Relaxed structures from a DFT study of interstitial H in amorphous Ga-Zn oxide (Ga:Zn = 5:1)

They can include metastable forms and reference structures, such as a clean host or a free molecule. Learned potentials proposed many of the starting structures, and made any amorphous part.

A periodic cell (Ga60HO102Zn12, charge +1), relaxed in HSE06:
175
Lattice="12.8299 0 0 0 12.8299 0 0 0 12.8299" pbc="T T T"
O 9.535 8.46 0.024
Ga 5.515 3.62 0.119
O 10.09 4.67 0.132
Ga 1.162 7.568 0.058
O 12.182 6.641 0.287
O 0.097 4.037 0.373
Ga 5.53 6.865 0.442
Ga 11.228 8.22 0.532
O 3.101 3.211 0.553
Ga 0.218 2.243 0.73
O 0.089 11.668 0.662
O 3.586 0.395 0.85
O 4.787 5.187 0.823
O 11.403 1.492 0.902
Ga 8.571 4.062 0.958
O 4.235 7.999 0.975
Ga 7.238 1.25 1.137
Ga 2.957 4.995 1.129
Ga 8.871 11.375 1.202
O 8.843 2.244 1.32
Ga 11.632 5.061 1.262
O 5.603 11.069 1.264
Ga 8.429 8.194 1.422
O 5.879 2.447 1.474
O 2.887 10.289 1.474
Ga 11.522 12.545 1.453
O 6.889 7.161 1.613
Zn 0.843 10.003 1.736
Ga 3.069 1.823 1.768
Ga 3.97 11.756 1.776
O 1.533 7.949 1.938
O 8.089 9.883 2.14
O 7.635 12.56 2.073
O 1.264 1.695 2.186
O 11.287 8.75 2.324
O 10.335 11.469 2.408
O 9.169 6.887 2.543
O 7.925 4.461 2.581
Zn 3.467 8.579 2.627
Zn 10.267 2.161 2.695
O 11.113 3.88 2.694
O 2.207 5.135 2.794
O 12.109 6.131 2.928
Ga 6.709 10.89 2.862
Ga 1.071 6.606 3.121
Zn 6.343 3.411 3.194
Ga 7.417 6.149 3.164
O 11.942 0.56 3.309
O 3.678 2.404 3.379
Ga 10.642 7.441 3.456
O 0.008 10.472 3.453
Ga 10.986 10.24 3.63
O 4.361 12.304 3.563
O 5.438 9.763 3.75
Ga 0.796 1.033 3.912
O 5.926 5.117 3.938
O 9.427 1.125 4.236
O 6.347 1.711 4.164
Zn 2.341 3.726 4.17
O 2.784 9.75 4.204
Ga 11.361 4.807 4.286
Ga 4.596 1.164 4.361
O 4.215 7.356 4.415
O 7.198 11.655 4.547
Ga 7.728 0.597 4.593
O 7.304 7.355 4.603
O 10.039 8.919 4.557
Ga 1.206 10.722 4.744
Ga 4.239 10.82 4.711
Ga 10.94 0.295 4.846
O 1.364 7.097 4.832
O 1.73 12.482 4.762
O 1.026 2.547 4.896
O 10.501 6.32 4.958
Ga 4.697 5.701 5.1
Ga 5.771 8.412 5.052
O 10.931 11.378 5.36
O 10.579 3.548 5.47
O 0.025 4.814 5.505
Ga 2.698 8.266 5.526
O 3.54 4.369 5.626
Ga 8.581 8.383 5.561
O 12.189 1.027 6.002
Ga 12.373 2.996 6.011
O 3.925 1.425 6.078
O 7.08 9.339 6.069
O 1.283 9.628 6.207
O 4.393 8.895 6.376
Ga 7.239 11.288 6.425
O 4.212 11.483 6.385
O 7.419 0.398 6.49
Ga 1.083 5.982 6.515
Zn 2.7 12.761 6.556
Ga 4.243 3.091 6.747
Ga 10.888 6.761 6.674
O 5.374 6.11 6.888
O 6.126 3.262 6.981
O 2.576 7.066 6.987
O 9.439 7.808 7.098
O 12.594 7.243 7.213
O 8.831 10.649 7.18
Ga 10.543 11.195 7.181
Ga 9.958 3.88 7.26
O 8.387 5.254 7.478
Ga 0.249 8.977 7.542
Ga 7.257 1.857 7.561
Ga 6.643 4.973 7.636
O 11.63 2.894 7.728
O 1.206 12.25 7.731
Ga 12.533 0.602 7.798
Ga 4.647 10.208 7.819
O 8.917 2.481 7.931
Ga 4.183 7.194 7.902
O 1.216 4.726 7.988
O 10.762 5.464 7.983
O 11.527 9.866 8.042
O 6.4 10.787 8.092
O 10.915 12.687 8.197
Ga 7.824 9.56 8.424
O 3.856 3.394 8.54
Ga 9.045 6.634 8.743
O 4.617 8.654 8.931
O 7.485 7.811 8.997
O 1.324 9.229 9.003
Ga 1.691 11.006 9.034
O 3.532 11.275 9.022
Zn 12.805 3.486 9.104
Ga 2.629 4.75 9.133
Zn 9.9 1.313 9.201
O 6.375 1.616 9.235
O 0.325 1.533 9.274
O 3.527 6.289 9.42
Zn 12.03 6.307 9.434
O 6.32 4.644 9.481
Ga 5.326 3.101 9.648
O 10.548 7.533 9.607
Ga 10.633 9.312 9.638
O 8.947 10.012 9.817
Zn 2.25 7.724 10.061
O 8.759 12.77 10.098
O 8.957 5.407 10.329
Zn 5.922 8.171 10.297
O 3.055 0.96 10.477
O 11.962 4.553 10.546
O 0.744 6.572 10.518
Ga 4.041 12.228 10.512
Ga 7.125 0.557 10.598
Ga 1.174 0.676 10.597
O 0.87 11.685 10.597
O 1.946 3.887 10.651
O 10.04 2.453 10.833
Ga 7.25 5.354 10.963
O 11.11 10.534 10.958
O 5.788 12.178 11.006
Ga 10.233 4.245 11.113
Ga 9.354 11.337 11.146
O 4.732 3.01 11.372
Ga 2.875 2.553 11.606
Ga 0.701 5.032 11.624
O 6.222 6.733 11.564
O 5.329 9.419 11.73
O 2.322 8.552 11.8
Ga 12.656 10.794 11.897
O 3.33 11.236 11.907
O 1.216 1.653 12.127
O 7.508 1.282 12.184
Ga 6.199 10.88 12.33
Zn 9.686 1.41 12.405
O 7.994 10.917 12.384
O 7.227 4.245 12.458
H 2.891 11.861 12.503
O 1.999 5.895 12.735
Ga 3.671 9.398 12.655
O 12.771 9.142 12.771
O 10.049 12.292 12.795

A periodic cell (Ga60HO102Zn12, charge +1), relaxed in r2SCAN:
175
Lattice="12.8299 0 0 0 12.8299 0 0 0 12.8299" pbc="T T T"
O 10.017 12.288 0.018
Ga 5.497 3.675 0.145
O 10.084 4.623 0.134
O 9.46 8.608 0.087
O 12.025 6.62 0.236
O 0.09 3.993 0.408
Ga 5.486 6.957 0.416
O 3.089 3.267 0.597
Ga 11.143 8.229 0.553
O 3.794 0.657 0.732
O 0.053 11.601 0.687
Ga 0.25 2.198 0.801
O 4.777 5.256 0.814
O 11.41 1.477 0.956
Ga 8.561 4.05 0.974
Ga 7.165 1.277 1.132
Ga 2.951 5.052 1.127
O 4.021 7.916 1.066
Ga 3.749 11.755 1.066
O 5.485 11.041 1.243
O 8.813 2.228 1.327
Ga 11.611 5.042 1.254
Ga 8.814 11.389 1.261
O 5.872 2.526 1.522
Ga 8.334 8.315 1.477
O 2.806 10.235 1.532
Ga 11.504 12.515 1.483
H 2.37 7.782 1.551
O 6.782 7.281 1.66
Zn 0.818 9.961 1.735
Ga 3.181 1.892 1.845
O 1.419 7.863 1.806
O 7.563 12.61 2.1
O 1.361 1.641 2.21
O 7.954 9.973 2.212
O 11.335 8.746 2.337
O 9.122 6.967 2.529
O 10.301 11.463 2.458
O 7.94 4.517 2.59
Zn 10.254 2.146 2.68
O 11.104 3.861 2.7
Zn 3.98 8.951 2.698
O 2.229 5.155 2.817
O 12.097 6.12 2.917
Ga 6.543 11.086 2.873
Ga 1.056 6.574 3.141
Zn 6.38 3.447 3.235
Ga 7.385 6.202 3.162
O 12.02 0.49 3.319
O 3.755 2.475 3.458
Ga 10.626 7.441 3.451
O 0.024 10.449 3.472
O 4.578 12.383 3.559
Ga 10.999 10.242 3.666
O 5.413 9.795 3.816
Ga 0.864 1 3.931
O 5.916 5.154 3.932
O 9.474 1.119 4.226
O 6.432 1.794 4.242
Zn 2.374 3.75 4.201
Ga 11.357 4.791 4.288
O 2.826 9.779 4.25
Ga 4.685 1.186 4.399
O 4.246 7.389 4.467
Ga 7.77 0.611 4.625
O 7.301 7.383 4.628
O 10.054 8.91 4.575
O 7.222 11.67 4.589
Ga 4.192 11.002 4.691
Ga 10.982 0.279 4.838
O 1.343 7.138 4.824
Ga 1.228 10.721 4.757
O 1.827 12.464 4.778
O 1.067 2.545 4.892
O 10.483 6.302 4.95
Ga 4.712 5.718 5.13
Ga 5.775 8.439 5.146
O 10.946 11.367 5.382
O 10.602 3.529 5.485
O 0.047 4.816 5.506
Ga 2.716 8.274 5.518
Ga 8.592 8.39 5.582
O 3.54 4.397 5.678
O 12.24 1.005 5.99
Ga 12.408 2.977 5.996
O 3.959 1.417 6.114
O 7.098 9.343 6.138
O 1.289 9.632 6.226
O 4.19 11.456 6.443
O 7.472 0.405 6.532
Ga 1.093 5.981 6.532
O 4.414 8.825 6.512
Ga 7.239 11.308 6.464
Zn 2.72 12.78 6.62
Ga 10.89 6.73 6.673
Ga 4.274 3.09 6.758
O 5.407 6.11 6.911
O 6.156 3.26 6.989
O 2.57 7.064 6.988
O 9.457 7.796 7.118
O 12.591 7.225 7.234
O 8.831 10.663 7.233
Ga 10.542 11.211 7.202
Ga 9.987 3.852 7.283
O 8.416 5.242 7.487
Ga 0.223 8.973 7.53
Ga 7.277 1.858 7.6
O 11.682 2.841 7.724
Ga 6.666 4.964 7.658
O 1.197 12.259 7.742
Ga 12.528 0.642 7.819
Ga 4.21 7.228 7.883
Ga 4.628 10.209 7.891
O 8.943 2.478 7.984
O 10.803 5.431 7.996
O 1.205 4.752 8.052
O 11.511 9.865 8.053
O 6.386 10.79 8.135
O 10.915 12.706 8.213
Ga 7.802 9.548 8.445
O 3.873 3.349 8.558
Ga 9.052 6.622 8.756
O 7.466 7.771 8.986
O 4.563 8.649 9.046
O 1.289 9.207 9.006
Ga 1.666 10.992 9.03
Zn 0.003 3.456 9.11
Ga 2.67 4.697 9.144
O 3.502 11.245 9.091
Zn 9.888 1.269 9.247
O 0.341 1.52 9.325
O 6.376 1.574 9.254
O 3.538 6.263 9.397
O 6.339 4.599 9.493
Zn 12.041 6.287 9.452
O 10.56 7.518 9.633
Ga 10.615 9.308 9.646
Ga 5.337 3.056 9.684
Zn 2.324 7.733 9.935
O 8.904 9.949 9.874
O 8.749 12.732 10.124
O 8.981 5.382 10.335
Zn 5.938 8.091 10.302
O 3.078 0.909 10.526
O 11.994 4.528 10.55
Ga 7.089 0.473 10.615
Ga 1.197 0.648 10.64
O 0.713 6.622 10.634
O 0.908 11.651 10.633
Ga 3.997 12.135 10.642
O 1.993 3.828 10.673
O 10.057 2.415 10.86
O 11.088 10.579 10.931
Ga 7.27 5.302 10.972
O 5.802 12.03 10.97
Ga 10.25 4.21 11.123
Ga 9.321 11.302 11.192
O 4.743 2.999 11.409
Ga 0.737 4.885 11.642
O 6.209 6.655 11.564
Ga 2.922 2.464 11.698
O 2.283 8.53 11.688
O 5.417 9.14 11.928
Ga 12.635 10.787 11.888
O 3.53 11.139 12.097
O 7.457 1.266 12.18
O 1.217 1.635 12.168
Ga 6.161 10.76 12.345
Zn 9.645 1.386 12.426
Ga 0.904 7.48 12.424
O 7.953 10.93 12.427
O 7.235 4.213 12.471
Ga 3.61 9.306 12.601
O 1.927 5.894 12.739
O 12.686 9.09 12.667

A periodic cell (Ga60HO102Zn12, charge +1), relaxed in HSE06:
175
Lattice="12.8299 0 0 0 12.8299 0 0 0 12.8299" pbc="T T T"
O 10.014 12.286 0.018
Ga 5.496 3.667 0.144
O 10.08 4.626 0.138
O 9.463 8.588 0.104
O 12.025 6.621 0.249
O 0.076 3.986 0.401
Ga 5.488 6.935 0.429
O 3.081 3.253 0.593
Ga 11.147 8.227 0.563
O 3.781 0.644 0.745
O 0.042 11.601 0.679
Ga 0.242 2.193 0.79
O 4.763 5.242 0.807
O 11.41 1.469 0.962
Ga 8.557 4.054 0.973
Ga 7.173 1.282 1.133
Ga 2.941 5.034 1.123
O 4.042 7.924 1.057
Ga 3.752 11.744 1.052
O 5.487 11.044 1.239
O 8.813 2.237 1.327
Ga 11.61 5.039 1.258
Ga 8.811 11.387 1.256
O 5.883 2.529 1.521
H 2.382 7.774 1.546
Ga 8.334 8.312 1.487
O 2.807 10.233 1.523
Ga 11.497 12.509 1.48
O 6.791 7.266 1.658
Zn 0.821 9.969 1.727
Ga 3.16 1.881 1.841
O 1.435 7.847 1.802
O 7.561 12.606 2.083
O 1.345 1.634 2.201
O 7.946 9.975 2.203
O 11.333 8.741 2.344
O 10.303 11.452 2.449
O 7.943 4.526 2.586
O 9.116 6.977 2.55
Zn 10.253 2.153 2.684
O 11.101 3.872 2.707
Zn 3.985 8.969 2.685
O 2.222 5.14 2.81
O 12.103 6.12 2.917
Ga 6.547 11.094 2.872
Ga 1.061 6.564 3.137
Zn 6.394 3.449 3.237
Ga 7.387 6.203 3.17
O 12.013 0.486 3.323
O 3.739 2.452 3.451
Ga 10.627 7.442 3.457
O 0.025 10.444 3.469
O 4.581 12.38 3.578
Ga 11.002 10.24 3.662
O 5.417 9.799 3.813
Ga 0.855 0.999 3.923
O 5.929 5.154 3.944
O 9.472 1.117 4.236
O 6.43 1.797 4.25
Zn 2.379 3.739 4.209
Ga 11.368 4.798 4.293
O 2.835 9.78 4.252
Ga 4.686 1.186 4.397
O 4.258 7.383 4.476
Ga 7.769 0.624 4.645
O 7.298 7.383 4.636
O 10.051 8.914 4.571
O 7.215 11.69 4.589
Ga 1.234 10.715 4.747
Ga 4.202 10.995 4.697
Ga 10.983 0.28 4.842
O 1.36 7.127 4.814
O 1.808 12.463 4.776
O 1.046 2.542 4.88
O 10.507 6.31 4.954
Ga 4.726 5.718 5.138
Ga 5.777 8.444 5.142
O 10.942 11.371 5.38
O 10.605 3.543 5.49
O 0.056 4.812 5.504
Ga 2.723 8.267 5.508
Ga 8.59 8.394 5.576
O 3.565 4.385 5.671
O 12.229 1.009 6.002
Ga 12.402 2.979 5.998
O 3.962 1.423 6.111
O 7.103 9.357 6.117
O 1.281 9.623 6.207
O 4.184 11.447 6.445
O 7.47 0.41 6.541
Ga 1.087 5.988 6.531
O 4.417 8.826 6.503
Ga 7.245 11.309 6.458
Zn 2.722 12.775 6.607
Ga 10.886 6.739 6.68
Ga 4.283 3.087 6.764
O 5.404 6.103 6.923
O 6.159 3.26 7.008
O 2.572 7.061 6.975
O 9.449 7.796 7.108
O 12.589 7.234 7.22
O 8.833 10.666 7.228
Ga 10.543 11.208 7.197
Ga 9.993 3.857 7.285
O 8.41 5.246 7.506
Ga 0.226 8.977 7.52
Ga 7.282 1.861 7.61
O 11.68 2.859 7.721
Ga 6.664 4.964 7.671
O 1.205 12.253 7.749
Ga 12.535 0.621 7.817
Ga 4.203 7.228 7.878
Ga 4.634 10.203 7.887
O 8.946 2.482 7.98
O 1.209 4.755 8.049
O 10.794 5.441 7.994
O 11.513 9.864 8.047
O 6.391 10.784 8.121
O 10.92 12.698 8.209
Ga 7.809 9.558 8.442
O 3.88 3.357 8.561
Ga 9.046 6.629 8.757
O 7.479 7.791 8.993
O 4.578 8.642 9.027
O 1.292 9.212 8.991
Ga 1.675 10.991 9.036
Zn 0.006 3.454 9.106
Ga 2.668 4.697 9.14
O 3.508 11.237 9.097
Zn 9.892 1.274 9.247
O 0.342 1.512 9.314
O 6.385 1.586 9.264
O 3.518 6.27 9.387
O 6.338 4.603 9.505
Zn 12.017 6.287 9.475
O 10.55 7.53 9.621
Ga 10.615 9.317 9.639
Ga 5.339 3.062 9.689
Zn 2.298 7.726 9.943
O 8.914 9.971 9.86
O 8.752 12.743 10.14
O 8.979 5.39 10.346
Zn 5.943 8.095 10.304
O 3.072 0.902 10.534
O 11.988 4.526 10.55
Ga 7.092 0.481 10.623
Ga 1.194 0.646 10.634
O 0.903 11.651 10.631
Ga 3.999 12.133 10.643
O 1.989 3.833 10.67
O 0.696 6.622 10.651
O 10.06 2.422 10.865
O 11.089 10.57 10.935
Ga 7.27 5.31 10.981
O 5.801 12.048 10.98
Ga 10.246 4.213 11.129
Ga 9.325 11.306 11.192
O 4.736 3 11.409
Ga 0.729 4.884 11.641
O 6.208 6.659 11.574
Ga 2.913 2.468 11.691
O 2.285 8.514 11.698
O 5.417 9.165 11.905
Ga 12.633 10.782 11.887
O 3.528 11.133 12.09
O 7.457 1.272 12.185
O 1.207 1.638 12.155
Ga 6.167 10.768 12.343
Zn 9.643 1.386 12.426
Ga 0.904 7.473 12.44
O 7.958 10.927 12.422
O 7.228 4.22 12.475
Ga 3.622 9.299 12.587
O 1.916 5.88 12.744
O 12.69 9.089 12.677

A periodic cell (Ga60HO102Zn12, charge +1), relaxed in r2SCAN:
175
Lattice="12.8299 0 0 0 12.8299 0 0 0 12.8299" pbc="T T T"
O 9.536 8.491 0.013
Ga 5.53 3.649 0.108
O 10.105 4.686 0.124
Ga 1.183 7.608 0.057
O 12.194 6.643 0.246
H 2.551 0.479 0.336
O 0.123 4.052 0.358
Ga 5.55 6.927 0.387
O 3.114 3.299 0.547
Ga 11.227 8.219 0.526
O 0.124 11.69 0.677
Ga 0.227 2.274 0.776
O 4.839 5.226 0.828
O 3.369 0.552 0.877
O 11.416 1.51 0.91
O 4.166 7.955 0.95
Ga 8.586 4.075 0.95
Ga 7.227 1.255 1.129
Ga 3.005 5.105 1.122
Ga 11.647 5.074 1.246
O 5.644 11.174 1.233
Ga 8.87 11.395 1.222
O 8.838 2.251 1.299
O 5.814 2.415 1.444
Ga 8.427 8.232 1.42
Ga 3.892 11.683 1.383
Ga 11.537 12.549 1.458
O 6.872 7.219 1.6
O 2.825 10.227 1.557
Zn 0.835 9.999 1.775
Ga 3.075 2.068 1.895
O 1.521 7.945 1.937
O 7.67 12.608 2.12
O 8.074 9.909 2.163
O 1.284 1.808 2.268
O 11.279 8.745 2.322
O 10.341 11.476 2.42
O 7.879 4.469 2.548
O 9.157 6.887 2.523
Zn 3.482 8.592 2.637
Zn 10.266 2.157 2.668
O 11.132 3.863 2.674
O 2.224 5.157 2.79
Ga 6.666 10.931 2.847
O 12.111 6.127 2.91
Ga 7.388 6.169 3.138
Ga 1.07 6.622 3.13
Zn 6.285 3.422 3.171
O 11.992 0.54 3.3
O 4.329 12.384 3.397
O 3.79 2.554 3.453
Ga 10.63 7.429 3.45
O 12.821 10.461 3.482
Ga 10.97 10.234 3.644
O 5.387 9.792 3.719
O 5.903 5.134 3.916
Ga 0.819 1.019 3.978
O 6.376 1.726 4.133
O 9.455 1.143 4.205
Zn 2.318 3.818 4.232
O 2.766 9.744 4.235
Ga 4.629 1.152 4.335
Ga 11.39 4.788 4.267
O 4.201 7.38 4.41
Ga 7.752 0.592 4.532
O 7.166 11.666 4.535
O 7.278 7.375 4.583
O 10.038 8.899 4.566
Ga 4.17 10.944 4.575
Ga 10.954 0.292 4.826
O 1.351 7.123 4.842
Ga 1.194 10.714 4.77
O 1.779 12.458 4.771
O 10.503 6.285 4.941
O 1.157 2.51 4.983
Ga 5.745 8.462 5.041
Ga 4.707 5.73 5.109
O 0.105 4.794 5.436
O 10.903 11.377 5.356
O 10.649 3.521 5.475
Ga 2.699 8.286 5.549
Ga 8.56 8.384 5.558
O 3.533 4.418 5.673
O 12.239 1.002 5.954
Ga 12.455 2.987 6.002
O 7.072 9.367 6.047
O 3.968 1.406 6.064
O 1.286 9.652 6.255
O 4.197 11.452 6.331
Ga 7.228 11.303 6.413
O 7.464 0.406 6.457
Ga 1.1 5.982 6.51
O 4.408 8.83 6.452
Zn 2.721 12.768 6.576
Ga 4.26 3.085 6.725
Ga 10.882 6.743 6.657
O 6.151 3.261 6.945
O 5.405 6.124 6.883
O 2.562 7.078 7.012
O 9.439 7.793 7.087
Ga 10.001 3.853 7.249
O 12.589 7.229 7.208
O 8.824 10.665 7.197
Ga 10.54 11.216 7.187
Ga 7.289 1.859 7.533
O 8.421 5.252 7.468
Ga 6.668 4.97 7.609
Ga 0.231 8.967 7.557
O 11.74 2.802 7.724
Ga 12.521 0.697 7.82
Ga 4.635 10.219 7.829
O 1.215 12.323 7.758
O 8.962 2.471 7.922
O 10.832 5.406 7.944
Ga 4.211 7.233 7.885
O 1.224 4.702 7.969
O 11.514 9.873 8.042
O 6.39 10.807 8.09
O 10.921 12.716 8.188
O 3.859 3.361 8.529
Ga 7.822 9.599 8.45
Ga 9.036 6.65 8.734
O 7.483 7.822 8.967
O 4.588 8.676 8.992
O 1.299 9.236 9.02
Ga 1.684 11.017 9.012
Zn 0.016 3.47 9.144
Ga 2.649 4.752 9.108
O 3.527 11.27 9.07
Zn 9.909 1.299 9.222
O 6.413 1.607 9.209
O 0.288 1.514 9.405
O 6.345 4.613 9.447
O 3.569 6.277 9.403
Zn 12.065 6.291 9.371
Ga 5.343 3.075 9.624
O 10.57 7.515 9.577
Ga 10.65 9.303 9.649
O 8.956 9.992 9.853
Zn 2.289 7.729 10.014
O 8.793 12.756 10.104
O 8.975 5.412 10.307
Zn 5.957 8.132 10.268
O 0.784 6.556 10.44
O 11.974 4.56 10.54
Ga 7.134 0.52 10.571
O 3.098 0.924 10.563
O 1.934 3.872 10.633
Ga 1.217 0.648 10.658
O 0.982 11.647 10.659
Ga 4.019 12.125 10.651
O 10.03 2.459 10.832
Ga 7.265 5.307 10.933
O 5.842 12.09 10.909
O 11.147 10.54 10.96
Ga 10.245 4.253 11.104
Ga 9.38 11.329 11.173
O 4.745 3.035 11.357
O 6.219 6.67 11.517
Ga 2.902 2.588 11.599
Ga 0.709 5.067 11.609
O 2.304 8.597 11.74
O 5.476 9.246 11.817
Ga 12.701 10.789 11.913
O 7.487 1.253 12.17
O 1.31 1.579 12.25
O 3.675 11.235 12.216
Ga 6.201 10.841 12.288
Zn 9.671 1.406 12.393
O 7.255 4.206 12.433
O 8.009 10.933 12.404
Ga 3.704 9.361 12.584
O 2.024 5.938 12.696
O 12.778 9.148 12.793
O 10.07 12.308 12.809

A periodic cell (Ga60HO102Zn12, charge +1), relaxed in HSE06:
175
Lattice="12.8299 0 0 0 12.8299 0 0 0 12.8299" pbc="T T T"
O 9.542 8.478 0.034
Ga 5.53 3.647 0.109
O 10.103 4.684 0.128
Ga 1.181 7.598 0.061
H 2.55 0.469 0.331
O 12.193 6.641 0.261
O 0.11 4.042 0.352
Ga 5.552 6.914 0.394
O 3.113 3.284 0.545
Ga 11.232 8.214 0.538
O 0.107 11.681 0.669
Ga 0.221 2.266 0.765
O 4.824 5.221 0.816
O 3.354 0.537 0.883
O 11.416 1.498 0.912
O 4.193 7.974 0.943
Ga 8.583 4.078 0.95
Ga 7.235 1.26 1.129
Ga 2.995 5.087 1.119
Ga 11.647 5.069 1.249
O 5.641 11.177 1.232
Ga 8.865 11.393 1.218
O 8.84 2.259 1.301
O 5.832 2.425 1.444
Ga 8.425 8.233 1.43
Ga 3.889 11.672 1.375
Ga 11.527 12.541 1.453
O 6.881 7.204 1.596
O 2.818 10.228 1.553
Zn 0.829 9.998 1.769
Ga 3.054 2.053 1.889
O 1.528 7.928 1.935
O 7.666 12.604 2.1
O 8.062 9.914 2.155
O 1.27 1.794 2.256
O 11.288 8.739 2.33
O 10.34 11.465 2.412
O 7.89 4.48 2.549
O 9.151 6.903 2.543
Zn 3.47 8.594 2.622
Zn 10.268 2.161 2.672
O 11.132 3.871 2.681
O 2.22 5.144 2.784
Ga 6.667 10.944 2.848
O 12.114 6.125 2.911
Ga 7.39 6.173 3.144
Ga 1.072 6.609 3.128
Zn 6.309 3.425 3.176
O 11.982 0.538 3.301
O 3.776 2.531 3.44
O 4.326 12.382 3.407
Ga 10.633 7.432 3.455
O 12.821 10.461 3.481
Ga 10.973 10.235 3.642
O 5.398 9.805 3.726
O 5.915 5.136 3.922
Ga 0.809 1.016 3.97
O 6.374 1.731 4.143
O 9.453 1.14 4.215
Zn 2.334 3.805 4.237
O 2.773 9.744 4.235
Ga 4.629 1.152 4.33
Ga 11.397 4.795 4.272
O 4.212 7.377 4.415
O 7.161 11.689 4.535
Ga 7.75 0.609 4.559
O 7.273 7.377 4.59
O 10.034 8.904 4.56
Ga 4.175 10.942 4.577
Ga 10.955 0.292 4.828
O 1.366 7.111 4.835
Ga 1.2 10.709 4.76
O 1.763 12.458 4.769
O 10.523 6.294 4.945
O 1.132 2.513 4.961
Ga 5.748 8.472 5.038
Ga 4.722 5.732 5.114
O 0.105 4.794 5.443
O 10.898 11.382 5.355
O 10.651 3.532 5.479
Ga 2.707 8.279 5.539
Ga 8.56 8.385 5.55
O 3.561 4.405 5.665
O 12.233 1.004 5.96
Ga 12.449 2.988 5.999
O 7.083 9.379 6.03
O 3.969 1.413 6.058
O 1.278 9.642 6.236
O 4.187 11.444 6.332
O 4.412 8.831 6.442
Ga 7.235 11.304 6.407
O 7.462 0.413 6.469
Ga 1.093 5.99 6.511
Zn 2.721 12.766 6.565
Ga 4.273 3.082 6.73
Ga 10.88 6.746 6.664
O 5.403 6.117 6.893
O 6.158 3.262 6.965
O 2.567 7.076 6.998
O 9.433 7.79 7.076
O 12.587 7.237 7.2
O 8.826 10.674 7.197
Ga 10.542 11.217 7.184
Ga 10.012 3.853 7.253
Ga 7.296 1.863 7.548
O 8.417 5.258 7.491
Ga 0.232 8.973 7.545
Ga 6.667 4.972 7.624
O 11.741 2.808 7.719
Ga 12.527 0.686 7.817
Ga 4.639 10.214 7.824
O 1.221 12.319 7.764
O 8.967 2.476 7.923
O 10.83 5.409 7.94
Ga 4.205 7.232 7.879
O 1.229 4.709 7.971
O 11.514 9.874 8.036
O 6.392 10.803 8.074
O 10.927 12.714 8.184
Ga 7.826 9.61 8.445
O 3.869 3.367 8.531
Ga 9.029 6.659 8.734
O 7.495 7.841 8.97
O 4.602 8.67 8.973
O 1.299 9.243 9.005
Ga 1.69 11.019 9.017
Zn 0.02 3.468 9.137
Ga 2.651 4.749 9.106
O 3.531 11.261 9.079
Zn 9.911 1.301 9.225
O 6.422 1.618 9.222
O 0.297 1.509 9.392
O 3.55 6.284 9.393
Zn 12.044 6.291 9.39
O 6.346 4.616 9.46
Ga 5.346 3.08 9.631
O 10.56 7.526 9.562
Ga 10.647 9.311 9.639
O 8.961 10.008 9.841
Zn 2.264 7.724 10.018
O 8.793 12.763 10.118
O 8.975 5.418 10.319
Zn 5.961 8.136 10.268
O 11.971 4.554 10.54
O 0.764 6.555 10.458
Ga 7.136 0.525 10.581
O 3.095 0.916 10.572
O 1.941 3.873 10.633
Ga 1.217 0.647 10.652
O 0.974 11.649 10.657
Ga 4.022 12.121 10.654
O 10.036 2.464 10.839
Ga 7.268 5.315 10.942
O 5.839 12.106 10.924
O 11.145 10.534 10.958
Ga 10.244 4.254 11.11
Ga 9.38 11.329 11.173
O 4.744 3.032 11.36
O 6.223 6.676 11.525
Ga 2.901 2.585 11.596
Ga 0.705 5.059 11.608
O 2.308 8.579 11.75
O 5.471 9.27 11.794
Ga 12.695 10.782 11.909
O 7.49 1.259 12.175
O 1.305 1.577 12.241
O 3.671 11.23 12.215
Ga 6.204 10.847 12.292
Zn 9.671 1.406 12.396
O 7.25 4.216 12.439
O 8.01 10.93 12.399
Ga 3.711 9.357 12.571
O 2.01 5.925 12.704
O 12.777 9.142 12.792
O 10.065 12.303 12.808
